Relaxed surfaces of Zr9Mo4O3 (P63/mmc)

Miller indices refer to the conventional cell with roughly a = 8.5 Å, c = 8.5 Å. A slab's termination, or an adsorbate's site, needn't be the most stable one. Unless it was free, the lattice is the bulk crystal's, which may come from another functional.

A (10-10) slab with Mo12Zr23O beyond the crystal's formula (24 Mo, 10 O and 50 Zr atoms), relaxed in r2SCAN:
84
Lattice="8.4932 0 0 0 8.6538 0 0 0 36.1393" pbc="T T F"
Zr 4.789 4.327 7.792
Zr 7.951 4.327 7.792
Mo 2.123 4.327 8.975
Zr 0.537 1.797 9.072
Zr 3.71 1.797 9.072
Zr 0.537 6.857 9.072
Zr 3.71 6.857 9.072
Zr 6.37 0 9.615
Mo 6.37 2.864 9.757
Mo 6.37 5.79 9.757
Mo 4.267 4.327 10.633
Mo 8.473 4.327 10.633
Zr 2.123 0 11.17
Mo 2.123 2.892 11.401
Mo 2.123 5.761 11.401
Zr 4.805 1.682 12.073
Zr 7.935 1.682 12.073
Zr 4.805 6.972 12.073
Zr 7.935 6.972 12.073
Mo 6.37 4.327 12.227
Zr 0.518 4.327 13.654
Zr 3.729 4.327 13.654
Zr 2.123 1.563 13.946
Zr 2.123 7.091 13.946
O 0.005 2.155 14.332
O 4.242 2.155 14.332
O 0.005 6.498 14.332
O 4.242 6.498 14.332
Zr 6.37 2.747 14.673
Zr 6.37 5.906 14.673
Zr 4.758 0 14.987
Zr 7.982 0 14.987
Mo 2.123 0 16.47
Zr 0.532 2.662 16.531
Zr 3.715 2.662 16.531
Zr 0.532 5.992 16.531
Zr 3.715 5.992 16.531
Mo 6.37 1.396 17.26
Mo 6.37 7.258 17.26
Zr 6.37 4.327 17.373
Mo 0 0 18.07
Mo 4.247 0 18.07
O 0 4.327 18.07
O 4.247 4.327 18.07
Zr 2.123 4.327 18.767
Mo 2.123 1.396 18.88
Mo 2.123 7.258 18.88
Zr 4.778 2.662 19.609
Zr 7.961 2.662 19.609
Zr 4.778 5.992 19.609
Zr 7.961 5.992 19.609
Mo 6.37 0 19.669
Zr 0.511 0 21.153
Zr 3.736 0 21.153
Zr 2.123 2.747 21.466
Zr 2.123 5.906 21.466
O 4.251 2.155 21.807
O 8.488 2.155 21.807
O 4.251 6.498 21.807
O 8.488 6.498 21.807
Zr 6.37 1.563 22.193
Zr 6.37 7.091 22.193
Zr 4.764 4.327 22.485
Zr 7.976 4.327 22.485
Mo 2.123 4.327 23.912
Zr 0.558 1.682 24.066
Zr 3.688 1.682 24.066
Zr 0.558 6.972 24.066
Zr 3.688 6.972 24.066
Mo 6.37 2.892 24.739
Mo 6.37 5.761 24.739
Zr 6.37 0 24.969
Mo 0.02 4.327 25.507
Mo 4.227 4.327 25.507
Mo 2.123 2.864 26.383
Mo 2.123 5.79 26.383
Zr 2.123 0 26.524
Zr 4.783 1.797 27.067
Zr 7.957 1.797 27.067
Zr 4.783 6.857 27.067
Zr 7.957 6.857 27.067
Mo 6.37 4.327 27.164
Zr 0.542 4.327 28.347
Zr 3.704 4.327 28.347

A (10-10) slab with Mo12Zr27O beyond the crystal's formula (24 Mo, 10 O and 54 Zr atoms), relaxed in r2SCAN:
88
Lattice="8.4932 0 0 0 8.6538 0 0 0 36.7918" pbc="T T F"
Zr 6.37 1.758 7.649
Zr 6.37 6.895 7.649
Zr 4.726 4.327 7.87
Zr 8.013 4.327 7.87
Zr 0.504 1.755 9.324
Zr 3.743 1.755 9.324
Mo 2.123 4.327 9.319
Zr 0.504 6.899 9.324
Zr 3.743 6.899 9.324
Zr 6.37 0 10.12
Mo 6.37 2.92 10.085
Mo 6.37 5.734 10.085
Mo 0.02 4.327 10.907
Mo 4.226 4.327 10.907
Zr 2.123 0 11.465
Mo 2.123 2.877 11.714
Mo 2.123 5.777 11.714
Zr 4.781 1.689 12.432
Zr 7.959 1.689 12.432
Zr 4.781 6.965 12.432
Zr 7.959 6.965 12.432
Mo 6.37 4.327 12.501
Zr 0.52 4.327 13.968
Zr 3.727 4.327 13.968
Zr 2.123 1.557 14.272
Zr 2.123 7.097 14.272
O 0.005 2.155 14.661
O 4.242 2.155 14.661
O 0.005 6.498 14.661
O 4.242 6.498 14.661
Zr 6.37 2.757 14.996
Zr 6.37 5.897 14.996
Zr 4.763 0 15.326
Zr 7.977 0 15.326
Mo 2.123 0 16.797
Zr 0.533 2.667 16.855
Zr 3.713 2.667 16.855
Zr 0.533 5.987 16.855
Zr 3.713 5.987 16.855
Mo 6.37 1.4 17.59
Mo 6.37 7.254 17.59
Zr 6.37 4.327 17.698
Mo 0 0 18.396
Mo 4.247 0 18.396
O 0 4.327 18.396
O 4.247 4.327 18.396
Zr 2.123 4.327 19.094
Mo 2.123 1.4 19.202
Mo 2.123 7.254 19.202
Zr 4.78 2.667 19.936
Zr 7.96 2.667 19.936
Zr 4.78 5.987 19.936
Zr 7.96 5.987 19.936
Mo 6.37 0 19.995
Zr 0.516 0 21.466
Zr 3.73 0 21.466
Zr 2.123 2.757 21.796
Zr 2.123 5.897 21.796
O 4.251 2.155 22.131
O 8.489 2.155 22.131
O 4.251 6.498 22.131
O 8.489 6.498 22.131
Zr 6.37 1.557 22.519
Zr 6.37 7.097 22.519
Zr 4.766 4.327 22.824
Zr 7.973 4.327 22.824
Mo 2.123 4.327 24.291
Zr 0.534 1.689 24.36
Zr 3.713 1.689 24.36
Zr 0.534 6.965 24.36
Zr 3.713 6.965 24.36
Mo 6.37 2.877 25.078
Mo 6.37 5.777 25.078
Zr 6.37 0 25.327
Mo 4.267 4.327 25.885
Mo 8.473 4.327 25.885
Zr 2.123 0 26.671
Mo 2.123 2.92 26.707
Mo 2.123 5.734 26.707
Zr 4.75 1.755 27.468
Zr 7.989 1.755 27.468
Mo 6.37 4.327 27.473
Zr 4.75 6.899 27.468
Zr 7.989 6.899 27.468
Zr 0.48 4.327 28.922
Zr 3.767 4.327 28.922
Zr 2.123 1.758 29.143
Zr 2.123 6.895 29.143

A (10-10) slab with Mo12Zr25O beyond the crystal's formula (24 Mo, 10 O and 52 Zr atoms), relaxed in r2SCAN:
86
Lattice="8.4932 0 0 0 8.6538 0 0 0 36.7918" pbc="T T F"
Zr 6.37 1.77 7.665
Zr 4.754 4.31 7.982
Zr 7.985 4.31 7.982
Mo 2.123 4.319 9.298
Zr 0.497 1.768 9.36
Zr 3.75 1.768 9.36
Zr 0.517 6.887 9.37
Zr 3.73 6.887 9.37
Zr 6.37 8.636 10.049
Mo 6.37 2.896 10.132
Mo 6.37 5.722 10.075
Mo 0.004 4.338 10.923
Mo 4.242 4.338 10.923
Zr 2.123 0.001 11.485
Mo 2.123 2.903 11.72
Mo 2.123 5.783 11.719
Zr 4.781 1.687 12.432
Zr 7.959 1.687 12.432
Zr 4.784 6.959 12.399
Zr 7.956 6.959 12.399
Mo 6.37 4.317 12.545
Zr 0.522 4.332 13.977
Zr 3.725 4.332 13.977
Zr 2.123 1.564 14.274
Zr 2.123 7.104 14.278
O 0.007 2.159 14.667
O 4.239 2.159 14.667
O 0.005 6.5 14.657
O 4.242 6.5 14.657
Zr 6.37 2.758 14.996
Zr 6.37 5.902 14.991
Zr 4.762 0 15.318
Zr 7.978 0 15.318
Mo 2.123 0.001 16.797
Zr 0.533 2.665 16.858
Zr 3.714 2.665 16.858
Zr 0.532 5.991 16.856
Zr 3.714 5.991 16.856
Mo 6.37 1.397 17.59
Mo 6.37 7.256 17.584
Zr 6.37 4.328 17.698
Mo 0 0 18.396
Mo 4.247 0 18.396
O 0 4.327 18.396
O 4.247 4.327 18.396
Zr 2.123 4.326 19.094
Mo 2.123 1.398 19.208
Mo 2.123 7.257 19.202
Zr 4.779 2.663 19.936
Zr 7.961 2.663 19.936
Zr 4.779 5.989 19.934
Zr 7.96 5.989 19.934
Mo 6.37 -0.001 19.995
Zr 0.515 0 21.474
Zr 3.731 0 21.474
Zr 2.123 2.752 21.801
Zr 2.123 5.896 21.796
O 4.252 2.154 22.135
O 8.488 2.154 22.135
O 4.254 6.495 22.124
O 8.486 6.495 22.124
Zr 6.37 1.55 22.514
Zr 6.37 7.089 22.518
Zr 4.769 4.322 22.815
Zr 7.971 4.322 22.815
Mo 2.123 4.336 24.247
Zr 0.537 1.694 24.393
Zr 3.709 1.694 24.393
Zr 0.534 6.966 24.36
Zr 3.712 6.966 24.36
Mo 6.37 2.87 25.073
Mo 6.37 5.75 25.071
Zr 6.37 8.653 25.306
Mo 4.251 4.316 25.869
Mo 8.489 4.316 25.869
Zr 2.123 0.018 26.742
Mo 2.123 2.931 26.717
Mo 2.123 5.757 26.66
Zr 4.763 1.767 27.422
Zr 7.977 1.767 27.422
Zr 4.743 6.886 27.432
Zr 7.997 6.886 27.432
Mo 6.37 4.335 27.493
Zr 0.508 4.344 28.81
Zr 3.739 4.344 28.81
Zr 2.123 6.884 29.127

A (10-10) slab with Mo12Zr15O beyond the crystal's formula (24 Mo, 10 O and 42 Zr atoms), relaxed in r2SCAN:
76
Lattice="8.4932 0 0 0 8.6538 0 0 0 33.2174" pbc="T T F"
Zr 0.546 2.075 7.705
Zr 3.7 2.075 7.705
Mo 2.123 4.608 7.784
Zr 6.37 0.191 8.33
Mo 6.37 2.867 8.356
Mo 6.37 5.812 8.549
Mo 4.323 4.4 9.138
Mo 8.416 4.4 9.138
Zr 2.123 0.046 9.559
Mo 2.123 5.725 9.947
Mo 2.123 2.884 9.983
Zr 4.825 6.994 10.614
Zr 7.914 6.994 10.614
Zr 4.792 1.68 10.654
Zr 7.948 1.68 10.654
Mo 6.37 4.306 10.825
Zr 0.502 4.321 12.156
Zr 3.745 4.321 12.156
Zr 2.123 7.12 12.371
Zr 2.123 1.544 12.467
O 0.013 2.139 12.906
O 4.234 2.139 12.906
O 0.005 6.507 12.86
O 4.242 6.507 12.86
Zr 6.37 2.752 13.222
Zr 6.37 5.901 13.205
Zr 4.761 8.649 13.545
Zr 7.978 8.649 13.545
Zr 0.544 5.992 15.047
Zr 3.703 5.992 15.047
Mo 2.123 8.64 15.017
Zr 0.533 2.659 15.074
Zr 3.714 2.659 15.074
Mo 6.37 1.396 15.813
Mo 6.37 7.254 15.801
Zr 6.37 4.328 15.916
Mo 0 0 16.609
Mo 4.247 0 16.609
O 0 4.327 16.609
O 4.247 4.327 16.609
Zr 2.123 4.326 17.301
Mo 2.123 1.4 17.417
Mo 2.123 7.257 17.404
Zr 4.779 5.995 18.143
Zr 7.96 5.995 18.143
Mo 6.37 0.014 18.201
Zr 4.79 2.661 18.17
Zr 7.95 2.661 18.17
Zr 0.515 0.005 19.673
Zr 3.732 0.005 19.673
Zr 2.123 2.752 20.013
Zr 2.123 5.902 19.996
O 4.259 6.515 20.312
O 8.48 6.515 20.312
O 4.252 2.147 20.357
O 8.488 2.147 20.357
Zr 6.37 1.534 20.846
Zr 6.37 7.11 20.75
Zr 4.749 4.333 21.062
Zr 7.991 4.333 21.062
Mo 2.123 4.347 22.393
Zr 0.579 1.659 22.604
Zr 3.668 1.659 22.604
Zr 0.545 6.974 22.564
Zr 3.701 6.974 22.564
Mo 6.37 5.769 23.235
Mo 6.37 2.929 23.271
Zr 6.37 8.608 23.658
Mo 0.077 4.254 24.079
Mo 4.17 4.254 24.079
Mo 2.123 2.842 24.668
Mo 2.123 5.787 24.861
Zr 2.123 8.463 24.887
Mo 6.37 4.046 25.433
Zr 4.793 6.578 25.513
Zr 7.947 6.578 25.513

A (10-10) slab with Mo12Zr19O beyond the crystal's formula (24 Mo, 10 O and 46 Zr atoms), relaxed in r2SCAN:
80
Lattice="8.4932 0 0 0 8.6538 0 0 0 33.2174" pbc="T T F"
Zr 0.513 1.855 7.611
Zr 3.734 1.855 7.611
Mo 2.123 4.327 7.602
Zr 0.513 6.799 7.611
Zr 3.734 6.799 7.611
Zr 6.37 0 8.329
Mo 6.37 2.898 8.295
Mo 6.37 5.756 8.295
Mo 4.284 4.327 9.082
Mo 8.456 4.327 9.082
Zr 2.123 0 9.659
Mo 2.123 2.896 9.963
Mo 2.123 5.758 9.963
Zr 4.806 1.704 10.628
Zr 7.934 1.704 10.628
Zr 4.806 6.95 10.628
Zr 7.934 6.95 10.628
Mo 6.37 4.327 10.762
Zr 0.51 4.327 12.157
Zr 3.736 4.327 12.157
Zr 2.123 1.564 12.47
Zr 2.123 7.089 12.47
O 0.006 2.148 12.879
O 4.241 2.148 12.879
O 0.006 6.506 12.879
O 4.241 6.506 12.879
Zr 6.37 2.757 13.208
Zr 6.37 5.896 13.208
Zr 4.763 0 13.538
Zr 7.977 0 13.538
Mo 2.123 0 15.009
Zr 0.533 2.663 15.065
Zr 3.714 2.663 15.065
Zr 0.533 5.991 15.065
Zr 3.714 5.991 15.065
Mo 6.37 1.398 15.803
Mo 6.37 7.256 15.803
Zr 6.37 4.327 15.912
Mo 0 0 16.609
Mo 4.247 0 16.609
O 0 4.327 16.609
O 4.247 4.327 16.609
Zr 2.123 4.327 17.305
Mo 2.123 1.398 17.414
Mo 2.123 7.256 17.414
Mo 6.37 0 18.208
Zr 4.779 2.663 18.153
Zr 7.961 2.663 18.153
Zr 4.779 5.991 18.153
Zr 7.961 5.991 18.153
Zr 0.516 0 19.68
Zr 3.73 0 19.68
Zr 2.123 2.757 20.009
Zr 2.123 5.896 20.009
O 4.253 2.148 20.338
O 8.487 2.148 20.338
O 4.253 6.506 20.338
O 8.487 6.506 20.338
Zr 6.37 1.564 20.747
Zr 6.37 7.089 20.747
Zr 4.757 4.327 21.061
Zr 7.983 4.327 21.061
Mo 2.123 4.327 22.455
Zr 0.559 1.704 22.589
Zr 3.688 1.704 22.589
Zr 0.559 6.95 22.589
Zr 3.688 6.95 22.589
Mo 6.37 2.896 23.255
Mo 6.37 5.758 23.255
Zr 6.37 0 23.559
Mo 0.037 4.327 24.135
Mo 4.21 4.327 24.135
Zr 2.123 0 24.889
Mo 2.123 2.898 24.922
Mo 2.123 5.756 24.922
Zr 4.759 1.855 25.606
Zr 7.981 1.855 25.606
Mo 6.37 4.327 25.616
Zr 4.759 6.799 25.606
Zr 7.981 6.799 25.606

A (10-10) slab (16 Mo, 12 O and 36 Zr atoms), relaxed in r2SCAN:
64
Lattice="8.4932 0 0 0 8.6538 0 0 0 29.9888" pbc="T T F"
O 8.257 2.288 7.67
O 8.257 6.366 7.67
Zr 6.357 1.689 7.981
Zr 6.357 6.965 7.981
Zr 8.102 4.327 8.205
Zr 4.613 4.327 8.331
Zr 0.542 1.679 9.573
Zr 0.542 6.974 9.573
Zr 3.759 1.719 9.794
Mo 2.095 4.327 9.776
Zr 3.759 6.934 9.794
Mo 6.361 2.931 10.45
Mo 6.361 5.722 10.45
Zr 6.406 0 10.518
O 0.035 0 11.195
Mo 0.002 4.327 11.228
O 4.292 0 11.255
Mo 4.254 4.327 11.339
Zr 2.136 0 11.867
Mo 2.148 2.9 12.084
Mo 2.148 5.754 12.084
Zr 4.799 1.637 12.813
Zr 8 1.659 12.751
Zr 4.799 7.016 12.813
Zr 8 6.995 12.751
Mo 6.395 4.327 12.863
Zr 0.532 4.327 14.292
Zr 3.738 4.327 14.362
Zr 2.147 1.56 14.625
Zr 2.147 7.094 14.625
O 0.02 2.159 14.974
O 4.267 2.168 15.015
O 0.02 6.494 14.974
O 4.267 6.486 15.015
Zr 6.394 2.767 15.364
Zr 6.394 5.887 15.364
Zr 7.984 0 15.627
Zr 4.778 0 15.697
Mo 2.149 0 17.126
Zr 0.553 2.69 17.176
Zr 3.753 2.668 17.238
Zr 0.553 5.964 17.176
Zr 3.753 5.986 17.238
Mo 6.394 1.427 17.905
Mo 6.394 7.227 17.905
Zr 6.383 4.327 18.121
Mo 0.008 0 18.65
O 0.046 4.327 18.734
Mo 4.249 0 18.761
O 4.281 4.327 18.794
Mo 2.115 1.396 19.539
Zr 2.16 4.327 19.471
Mo 2.115 7.258 19.539
Mo 6.342 0 20.212
Zr 8.006 2.607 20.195
Zr 8.006 6.046 20.195
Zr 4.788 2.647 20.416
Zr 4.788 6.006 20.416
Zr 0.367 0 21.658
Zr 3.855 0 21.784
Zr 2.11 2.638 22.008
Zr 2.11 6.016 22.008
O 4.01 2.039 22.319
O 4.01 6.615 22.319
